Relaxed crystal structures

LaYCo (Immm), relaxed in r2SCAN:
{"group": "Immm", "cell": {"a": 3.691, "b": 7.326, "c": 12.063}, "sites": [["La", "4i", 0, 0, 0.2677], ["Y", "4g", 0, 0.2425, 0], ["Co", "4j", 0.5, 0, 0.0989]]}

YCoAl (Imma), relaxed in r2SCAN:
{"group": "Imma", "cell": {"a": 5.471, "b": 5.395, "c": 7.174}, "sites": [["Y", "4e", 0, 0.25, 0.3611], ["Co", "4a", 0, 0, 0], ["Al", "4d", 0.25, 0.25, 0.75]]}

Y2Co2BeSi (C2/m), relaxed in r2SCAN:
{"group": "I2/m", "cell": {"a": 5.126, "b": 5.076, "c": 7.216, "beta": 90.94}, "sites": [["Y", "4i", 0.2533, 0, 0.3782], ["Co", "4f", 0.25, 0.25, 0.75], ["Be", "2a", 0, 0, 0], ["Si", "2d", 0.5, 0, 0]]}

Y5Co4Ga3 (Pm), relaxed in r2SCAN:
{"group": "Pm", "cell": {"a": 7.391, "b": 4.533, "c": 6.965, "beta": 89.5}, "sites": [["Y", "1a", 0.187, 0, 0.613], ["Y", "1a", 0.0241, 0, 0.1699], ["Y", "1b", 0.5037, 0.5, 0.6878], ["Y", "1b", 0.9522, 0.5, 0.8032], ["Y", "1a", 0.5412, 0, 0.2743], ["Co", "1a", 0.3639, 0, 0.9386], ["Co", "1b", 0.1528, 0.5, 0.3967], ["Co", "1b", 0.66, 0.5, 0.0515], ["Co", "1a", 0.8284, 0, 0.5478], ["Ga", "1b", 0.3065, 0.5, 0.0767], ["Ga", "1b", 0.816, 0.5, 0.3758], ["Ga", "1a", 0.7017, 0, 0.8798]]}

Y9Co8Al7 (Pm), relaxed in r2SCAN:
{"group": "Pm", "cell": {"a": 7.434, "b": 4.568, "c": 13.441, "beta": 90.34}, "sites": [["Y", "1a", 0.187, 0, 0.25], ["Y", "1a", 0.0348, 0, 0.0179], ["Y", "1b", 0.5014, 0.5, 0.2761], ["Y", "1b", 0.9508, 0.5, 0.3463], ["Y", "1a", 0.5521, 0, 0.0779], ["Y", "1a", 0.041, 0, 0.5304], ["Y", "1b", 0.4734, 0.5, 0.7748], ["Y", "1b", 0.9735, 0.5, 0.8339], ["Y", "1a", 0.5324, 0, 0.5895], ["Co", "1a", 0.373, 0, 0.4134], ["Co", "1b", 0.1535, 0.5, 0.1406], ["Co", "1b", 0.6479, 0.5, 0.4661], ["Co", "1a", 0.8367, 0, 0.213], ["Co", "1a", 0.361, 0, 0.897], ["Co", "1b", 0.1522, 0.5, 0.6484], ["Co", "1b", 0.6564, 0.5, 0.9593], ["Co", "1a", 0.8609, 0, 0.7129], ["Al", "1b", 0.3133, 0.5, 0.4842], ["Al", "1b", 0.8253, 0.5, 0.1223], ["Al", "1a", 0.6959, 0, 0.3806], ["Al", "1a", 0.1918, 0, 0.7406], ["Al", "1b", 0.3233, 0.5, 0.9862], ["Al", "1b", 0.8195, 0.5, 0.6227], ["Al", "1a", 0.6921, 0, 0.8676]]}

Y5Co4Al3 (Pm), relaxed in r2SCAN:
{"group": "Pm", "cell": {"a": 7.555, "b": 4.618, "c": 6.765, "beta": 90.63}, "sites": [["Y", "1a", 0.187, 0, 0.613], ["Y", "1a", 0.0348, 0, 0.156], ["Y", "1b", 0.4965, 0.5, 0.6595], ["Y", "1b", 0.9446, 0.5, 0.7916], ["Y", "1a", 0.5483, 0, 0.2707], ["Co", "1a", 0.3746, 0, 0.9326], ["Co", "1b", 0.1493, 0.5, 0.3912], ["Co", "1b", 0.6484, 0.5, 0.0322], ["Co", "1a", 0.8408, 0, 0.5309], ["Al", "1b", 0.314, 0.5, 0.0727], ["Al", "1b", 0.8225, 0.5, 0.3504], ["Al", "1a", 0.6932, 0, 0.8559]]}

Y9Co8Ga7 (Pm), relaxed in r2SCAN:
{"group": "Pm", "cell": {"a": 7.284, "b": 4.476, "c": 13.84, "beta": 89.8}, "sites": [["Y", "1a", 0.187, 0, 0.25], ["Y", "1a", 0.0229, 0, 0.0253], ["Y", "1b", 0.5092, 0.5, 0.2886], ["Y", "1b", 0.9579, 0.5, 0.3525], ["Y", "1a", 0.5425, 0, 0.0787], ["Y", "1a", 0.0363, 0, 0.5381], ["Y", "1b", 0.4874, 0.5, 0.7839], ["Y", "1b", 0.9877, 0.5, 0.8343], ["Y", "1a", 0.5308, 0, 0.5912], ["Co", "1a", 0.3661, 0, 0.4154], ["Co", "1b", 0.1547, 0.5, 0.1416], ["Co", "1b", 0.66, 0.5, 0.476], ["Co", "1a", 0.8221, 0, 0.2209], ["Co", "1a", 0.3531, 0, 0.8984], ["Co", "1b", 0.166, 0.5, 0.6507], ["Co", "1b", 0.6687, 0.5, 0.9667], ["Co", "1a", 0.8577, 0, 0.7208], ["Ga", "1b", 0.31, 0.5, 0.4849], ["Ga", "1b", 0.817, 0.5, 0.1347], ["Ga", "1a", 0.7045, 0, 0.391], ["Ga", "1a", 0.2049, 0, 0.7383], ["Ga", "1b", 0.3161, 0.5, 0.9865], ["Ga", "1b", 0.8174, 0.5, 0.6327], ["Ga", "1a", 0.7031, 0, 0.8785]]}

Y9Co8Ga2Al5 (Pm), relaxed in r2SCAN:
{"group": "Pm", "cell": {"a": 7.403, "b": 4.546, "c": 13.509, "beta": 90.07}, "sites": [["Y", "1a", 0.187, 0, 0.25], ["Y", "1a", 0.025, 0, 0.0216], ["Y", "1b", 0.5036, 0.5, 0.2811], ["Y", "1b", 0.9482, 0.5, 0.3469], ["Y", "1a", 0.5487, 0, 0.079], ["Y", "1a", 0.0367, 0, 0.5318], ["Y", "1b", 0.4707, 0.5, 0.7766], ["Y", "1b", 0.9723, 0.5, 0.8354], ["Y", "1a", 0.531, 0, 0.5902], ["Co", "1a", 0.3704, 0, 0.4139], ["Co", "1b", 0.1465, 0.5, 0.1421], ["Co", "1b", 0.6482, 0.5, 0.47], ["Co", "1a", 0.8319, 0, 0.2166], ["Co", "1a", 0.354, 0, 0.8989], ["Co", "1b", 0.1504, 0.5, 0.6502], ["Co", "1b", 0.6542, 0.5, 0.9613], ["Co", "1a", 0.8577, 0, 0.7146], ["Al", "1b", 0.3106, 0.5, 0.4861], ["Ga", "1b", 0.8161, 0.5, 0.1259], ["Ga", "1a", 0.6994, 0, 0.3852], ["Al", "1a", 0.1895, 0, 0.7409], ["Al", "1b", 0.3176, 0.5, 0.9877], ["Al", "1b", 0.8168, 0.5, 0.6264], ["Al", "1a", 0.6876, 0, 0.8689]]}

Y5Co4Al3 (Pmc21), relaxed in r2SCAN:
{"group": "Pmc2_1", "cell": {"a": 4.641, "b": 13.459, "c": 7.564}, "sites": [["Y", "2a", 0, 0.0609, 0.187], ["Y", "2b", 0.5, 0.0435, 0.4744], ["Y", "2a", 0, 0.2298, 0.5528], ["Y", "2a", 0, 0.2924, 0.0322], ["Y", "2b", 0.5, 0.473, 0.9698], ["Co", "2a", 0, 0.1137, 0.8558], ["Co", "2b", 0.5, 0.1668, 0.1452], ["Co", "2b", 0.5, 0.3454, 0.6542], ["Co", "2a", 0, 0.4079, 0.3645], ["Al", "2b", 0.5, 0.1809, 0.8203], ["Al", "2b", 0.5, 0.3166, 0.3229], ["Al", "2a", 0, 0.4401, 0.6909]]}

Y7Co6Al5 (Pmc21), relaxed in r2SCAN:
{"group": "Pmc2_1", "cell": {"a": 4.59, "b": 20.207, "c": 7.462}, "sites": [["Y", "2a", 0, 0.0413, 0.187], ["Y", "2b", 0.5, 0.0309, 0.4801], ["Y", "2a", 0, 0.1565, 0.5519], ["Y", "2a", 0, 0.1965, 0.0355], ["Y", "2b", 0.5, 0.3181, 0.9814], ["Y", "2b", 0.5, 0.3567, 0.4798], ["Y", "2a", 0, 0.4785, 0.549], ["Co", "2a", 0, 0.0769, 0.8526], ["Co", "2b", 0.5, 0.114, 0.1539], ["Co", "2b", 0.5, 0.2337, 0.6622], ["Co", "2a", 0, 0.277, 0.366], ["Co", "2a", 0, 0.3988, 0.872], ["Co", "2b", 0.5, 0.4397, 0.1589], ["Al", "2b", 0.5, 0.1214, 0.825], ["Al", "2b", 0.5, 0.2162, 0.3273], ["Al", "2a", 0, 0.2966, 0.6982], ["Al", "2a", 0, 0.3811, 0.1997], ["Al", "2b", 0.5, 0.4576, 0.8299]]}

Y7Co6Al5 (C2/m), relaxed in r2SCAN:
{"group": "C2/m", "cell": {"a": 9.542, "b": 5.397, "c": 26.833, "beta": 94.57}, "sites": [["Y", "4i", 0.5129, 0, 0.0628], ["Y", "4i", 0.1915, 0, 0.1128], ["Y", "4i", 0.7294, 0, 0.1954], ["Y", "4i", 0.4104, 0, 0.2526], ["Y", "4i", 0.946, 0, 0.3338], ["Y", "4i", 0.6254, 0, 0.3903], ["Y", "4i", 0.1603, 0, 0.472], ["Co", "8j", 0.9616, 0.2907, 0.1565], ["Co", "8j", 0.1788, 0.2888, 0.2938], ["Co", "8j", 0.3925, 0.2894, 0.4309], ["Al", "2a", 0, 0, 0], ["Al", "4e", 0.25, 0.25, 0], ["Al", "4i", 0.8573, 0, 0.089], ["Al", "4i", 0.0711, 0, 0.224], ["Al", "4i", 0.2857, 0, 0.3623], ["Al", "2d", 0, 0.5, 0.5]]}

Y7Co6Al5 (Pmn21), relaxed in r2SCAN:
{"group": "Pmn2_1", "cell": {"a": 4.588, "b": 7.483, "c": 20.18}, "sites": [["Y", "2a", 0, 0.9314, 0.25], ["Y", "2a", 0, 0.7813, 0.0959], ["Y", "2a", 0, 0.7566, 0.7652], ["Y", "2a", 0, 0.3092, 0.8129], ["Y", "2a", 0, 0.2998, 0.1345], ["Y", "2a", 0, 0.7834, 0.4354], ["Y", "2a", 0, 0.2735, 0.4735], ["Co", "2a", 0, 0.1168, 0.3575], ["Co", "2a", 0, 0.1037, 0.6777], ["Co", "2a", 0, 0.6146, 0.8913], ["Co", "2a", 0, 0.5839, 0.2241], ["Co", "2a", 0, 0.1079, 0.0135], ["Co", "2a", 0, 0.5963, 0.5565], ["Al", "2a", 0, 0.9463, 0.9038], ["Al", "2a", 0, 0.4293, 0.6643], ["Al", "2a", 0, 0.4371, 0.3345], ["Al", "2a", 0, 0.9296, 0.5759], ["Al", "2a", 0, 0.4403, 0.9937]]}

LuY4Co4Al3 (Pmc21), relaxed in r2SCAN:
{"group": "Pmc2_1", "cell": {"a": 4.619, "b": 13.376, "c": 7.526}, "sites": [["Y", "2a", 0, 0.0597, 0.187], ["Y", "2b", 0.5, 0.0491, 0.4757], ["Lu", "2a", 0, 0.2318, 0.5597], ["Y", "2a", 0, 0.2921, 0.0352], ["Y", "2b", 0.5, 0.4736, 0.9743], ["Co", "2a", 0, 0.1151, 0.8538], ["Co", "2b", 0.5, 0.166, 0.1433], ["Co", "2b", 0.5, 0.3437, 0.6572], ["Co", "2a", 0, 0.4064, 0.3697], ["Al", "2b", 0.5, 0.18, 0.8195], ["Al", "2b", 0.5, 0.3128, 0.3297], ["Al", "2a", 0, 0.4397, 0.6958]]}

LuY9Co8Al6 (Pm), relaxed in r2SCAN:
{"group": "Pm", "cell": {"a": 7.542, "b": 4.63, "c": 13.422, "beta": 89.89}, "sites": [["Y", "1a", 0.187, 0, 0.0597], ["Y", "1b", 0.4723, 0.5, 0.0495], ["Lu", "1a", 0.5568, 0, 0.2304], ["Y", "1a", 0.0299, 0, 0.29], ["Y", "1b", 0.9682, 0.5, 0.47], ["Y", "1a", 0.677, 0, 0.9391], ["Y", "1b", 0.9685, 0.5, 0.9562], ["Y", "1a", 0.0463, 0, 0.7686], ["Y", "1a", 0.5288, 0, 0.7053], ["Y", "1b", 0.4667, 0.5, 0.5233], ["Co", "1a", 0.8503, 0, 0.1122], ["Co", "1b", 0.1377, 0.5, 0.1643], ["Co", "1b", 0.6505, 0.5, 0.3419], ["Co", "1a", 0.3634, 0, 0.4039], ["Co", "1a", 0.3492, 0, 0.8831], ["Co", "1b", 0.6416, 0.5, 0.8312], ["Co", "1b", 0.1518, 0.5, 0.6527], ["Co", "1a", 0.8617, 0, 0.5894], ["Al", "1b", 0.8148, 0.5, 0.1807], ["Al", "1b", 0.3245, 0.5, 0.3101], ["Al", "1a", 0.6891, 0, 0.4371], ["Al", "1b", 0.316, 0.5, 0.8197], ["Al", "1b", 0.8187, 0.5, 0.6803], ["Al", "1a", 0.1885, 0, 0.5572]]}

LuY4Co4Al3 (Cmcm), relaxed in r2SCAN:
{"group": "Cmcm", "cell": {"a": 4.343, "b": 10.196, "c": 21.478}, "sites": [["Lu", "4c", 0, 0.6169, 0.25], ["Y", "8f", 0, 0.3541, 0.0391], ["Y", "8f", 0, 0.9078, 0.1618], ["Co", "8f", 0, 0.0619, 0.0478], ["Co", "8f", 0, 0.186, 0.1474], ["Al", "8f", 0, 0.6268, 0.105], ["Al", "4c", 0, 0.308, 0.25]]}

LuY4Co4Al3 (Pm), relaxed in r2SCAN:
{"group": "Pm", "cell": {"a": 7.527, "b": 4.605, "c": 6.711, "beta": 90.74}, "sites": [["Lu", "1a", 0.187, 0, 0.61], ["Y", "1a", 0.0366, 0, 0.1561], ["Y", "1b", 0.4909, 0.5, 0.6595], ["Y", "1b", 0.949, 0.5, 0.7906], ["Y", "1a", 0.5467, 0, 0.2742], ["Co", "1a", 0.3734, 0, 0.9297], ["Co", "1b", 0.1498, 0.5, 0.3967], ["Co", "1b", 0.6482, 0.5, 0.0332], ["Co", "1a", 0.8456, 0, 0.5322], ["Al", "1b", 0.3149, 0.5, 0.077], ["Al", "1b", 0.8227, 0.5, 0.3504], ["Al", "1a", 0.693, 0, 0.8553]]}
